Relaxed structures from a DFT study of gaseous TaCl(OEt); name: chloro(ethoxo)tantalum

They can include metastable forms and fragments. An ion may have rearranged or come apart. Learned potentials proposed many of the starting structures.

The neutral form of TaCl(OEt) (2 C, 1 Cl, 5 H, 1 O and 1 Ta atoms, doublet), relaxed in ωB97X-D3(BJ):
10
pbc="F F F"
Ta -0.668 0.096 -2.503
Cl -0.817 -0.528 -4.712
C 0.618 -0.514 1.211
C -0.229 0.625 0.676
O -0.461 0.464 -0.708
H 0.114 -1.47 1.056
H 1.584 -0.543 0.703
H 0.791 -0.38 2.282
H -1.201 0.662 1.176
H 0.268 1.588 0.821

The cation of TaCl(OEt) (2 C, 1 Cl, 5 H, 1 O and 1 Ta atoms, charge +1, triplet), relaxed in ωB97X-D3(BJ):
10
pbc="F F F"
Ta -0.472 0.775 -2.475
Cl -0.398 -1.248 -3.412
C 0.319 -0.681 0.879
C -0.082 0.763 0.697
O -0.288 1.051 -0.719
H -0.461 -1.355 0.516
H 1.258 -0.898 0.365
H 0.463 -0.875 1.943
H -1.027 1.006 1.183
H 0.688 1.462 1.023

The anion of TaCl(OEt) (2 C, 1 Cl, 5 H, 1 O and 1 Ta atoms, charge -1, triplet), relaxed in ωB97X-D3(BJ):
10
pbc="F F F"
Ta -0.661 0.108 -2.533
Cl -1.001 -0.362 -4.841
C 0.572 -0.569 1.251
C -0.143 0.637 0.655
O -0.384 0.462 -0.696
H -0.035 -1.468 1.115
H 1.526 -0.727 0.742
H 0.758 -0.421 2.322
H -1.097 0.798 1.18
H 0.466 1.54 0.805
